Relaxed structures from a DFT study of an adlayer of CH3O on Si-terminated MnP-type RhSi(011) (axes b < a < c)

They can include metastable forms and reference structures, such as a clean host or a free molecule. Learned potentials proposed many of the starting structures, and made any amorphous part.

A slab (C19H57O19Rh48Si48), relaxed in rev-vdW-DF2 with the first 48 atoms held:
191
Lattice="13.2151 0 0 -5.5688 11.9845 0 0 0 25" pbc="T T F"
Si 12.645 1.027 6
Si 5.431 1.414 6
Si 7.949 4.023 6
Si 0.735 4.41 6
Si 3.253 7.019 6
Si 9.255 7.406 6
Si -1.443 10.016 6
Si 4.559 10.403 6
Rh 10.353 0.718 6.726
Rh 1.421 2.201 6.726
Rh 5.657 3.714 6.726
Rh 9.94 5.197 6.726
Rh 0.961 6.71 6.726
Rh 5.244 8.194 6.726
Rh -3.735 9.707 6.726
Rh 0.548 11.19 6.726
Rh 3.475 0.243 6.992
Rh 7.711 1.756 6.992
Rh -1.221 3.239 6.992
Rh 3.015 4.752 6.992
Rh 7.298 6.235 6.992
Rh -1.681 7.748 6.992
Rh 2.602 9.231 6.992
Rh 6.838 10.744 6.992
Si 3.701 2.543 7.718
Si 9.702 2.93 7.718
Si -0.995 5.539 7.718
Si 5.006 5.926 7.718
Si 7.524 8.535 7.718
Si 0.31 8.922 7.718
Si 2.828 11.531 7.718
Si -4.386 11.918 7.718
Si 0.161 2.173 8.795
Si 6.162 2.559 8.795
Si 8.68 5.169 8.795
Si 1.466 5.556 8.795
Si 3.984 8.165 8.795
Si -3.23 8.552 8.795
Si -0.712 11.161 8.795
Si 5.289 11.548 8.795
Rh 6.848 0.35 9.521
Rh 11.084 1.863 9.521
Rh 2.152 3.346 9.521
Rh 6.388 4.859 9.521
Rh -2.544 6.343 9.521
Rh 1.692 7.856 9.521
Rh 5.975 9.339 9.521
Rh -3.004 10.852 9.521
Rh 8.399 2.89 9.744
Rh -0.974 8.884 9.738
Rh 7.554 11.886 9.694
Rh 4.254 1.421 9.793
Rh -0.448 4.412 9.754
Rh 3.74 5.915 9.78
Rh 8.024 7.352 9.763
Rh 3.375 10.38 9.854
Si 10.44 4.075 10.407
Si 8.231 9.694 10.398
Si 9.083 0.756 10.523
Si 1.944 1.074 10.459
Si 4.424 3.751 10.532
Si -0.26 6.722 10.508
Si 1.087 10.05 10.471
Si 5.775 7.063 10.595
Si 11.643 0.68 11.534
Si 5.561 0.304 11.572
Si 0.883 3.318 11.608
Si 6.939 3.739 11.625
Si 9.299 6.282 11.604
Si 2.21 6.548 11.641
Si -2.476 9.606 11.609
Si 4.643 9.232 11.66
Rh 11.748 2.939 12.034
Rh 6.777 10.45 12.088
Rh -1.848 7.285 12.178
Rh -2.418 11.877 12.157
Rh 2.193 8.772 12.276
Rh 4.241 11.545 12.316
Rh 0.66 1.051 12.399
Rh 7.697 1.377 12.435
Rh 5.093 2.496 12.357
Rh 9.213 4.055 12.351
Rh 3.014 4.268 12.41
Rh 0.306 5.457 12.383
Rh 7.043 6.126 12.409
Rh 4.383 7.023 12.426
Rh 8.752 8.515 12.378
Rh -0.16 10.127 12.357
Si -4.321 10.757 13.27
Si -2.487 5.435 13.547
Si 2.272 2.339 13.648
Si 1.386 11.4 13.649
O -1.262 4.238 13.825
O 2.81 10.465 13.829
O 3.515 1.151 13.945
O -0.795 8.408 13.913
O 10.43 0.769 14.092
Si 0.881 7.996 14.124
Si 7.431 8.031 14.212
O 5.254 3.129 14.344
O 6.048 5.488 14.336
H 12.456 1.104 14.37
H 7.398 3.914 14.392
Si 4.423 4.719 14.441
O 0.587 6.34 14.444
Si 8.941 1.514 14.45
O 3.803 6.38 14.577
H 4.152 9.191 14.597
H -1.918 9.997 14.579
H 6.321 11.448 14.706
C 11.631 0.519 14.821
H -0.063 3.086 14.949
H -2.599 8.384 14.905
C -1.677 8.976 14.894
O 6.403 9.19 14.898
C 3.592 10.056 14.946
C 7.136 4.806 14.96
H 8.008 5.459 14.967
O -4.441 10.933 14.956
H 5.712 1.284 15.061
C -1.014 3.589 15.074
H 1.693 4.716 15.071
O 10.278 5.794 15.113
O 0.56 11.242 15.086
O 9.367 2.972 15.16
H 4.285 10.853 15.211
H -1.367 11.707 15.219
C 3.51 0.56 15.255
O 1.85 2.652 15.257
H 11.393 2.892 15.281
C 5.834 2.321 15.35
H 5.053 7.792 15.38
H 2.505 0.231 15.471
H 6.904 2.517 15.461
C 1.261 5.626 15.485
O 8.159 7.452 15.605
C 4.29 7.098 15.712
O 1.233 8.54 15.671
O 8.438 0.662 15.822
H 2.951 9.792 15.79
H 11.522 0.8 15.88
H -0.951 4.319 15.884
H 2.049 6.236 15.92
H -1.201 8.994 15.882
H 3.83 1.294 16
H 6.848 4.542 15.991
H -1.211 6.583 15.959
H 0.699 1.099 16.071
O 4.22 4.348 16.087
C -2.232 6.286 16.229
H 3.46 7.651 16.176
H -4.165 9.249 16.158
C -4.031 10.336 16.174
H 5.348 2.529 16.314
H 0.54 5.363 16.274
C 6.247 9.538 16.272
C 1.261 1.999 16.366
H -2.976 10.557 16.403
H 6.325 10.625 16.382
C 9.246 3.358 16.518
H 9.154 4.446 16.546
H 4.74 6.426 16.452
C 0.64 11.342 16.487
H -2.755 7.162 16.643
H 5.255 9.228 16.64
H 6.294 0.401 16.82
H 0.572 2.698 16.873
C 7.827 6.997 16.9
H 7.004 9.086 16.912
H 1.484 10.773 16.891
H -0.295 10.927 16.904
H 8.367 2.907 17.003
H -2.183 5.516 17.021
H 6.744 6.869 17.043
H 0.253 7.265 17.039
C 0.88 8.165 16.991
H -4.636 10.768 16.988
C 9.066 0.441 17.07
H 2.035 1.709 17.095
H 10.149 3.078 17.093
H 2.426 4.138 17.108
H 8.312 6.027 17.084
H 10.02 0.977 17.183
C 3.462 4.479 17.247
H 3.7 11.35 17.212
H 0.333 8.983 17.484
H 3.429 5.515 17.637
H 1.797 7.968 17.576
H 8.208 7.705 17.66
H 8.398 0.771 17.886
H 3.919 3.846 18.034
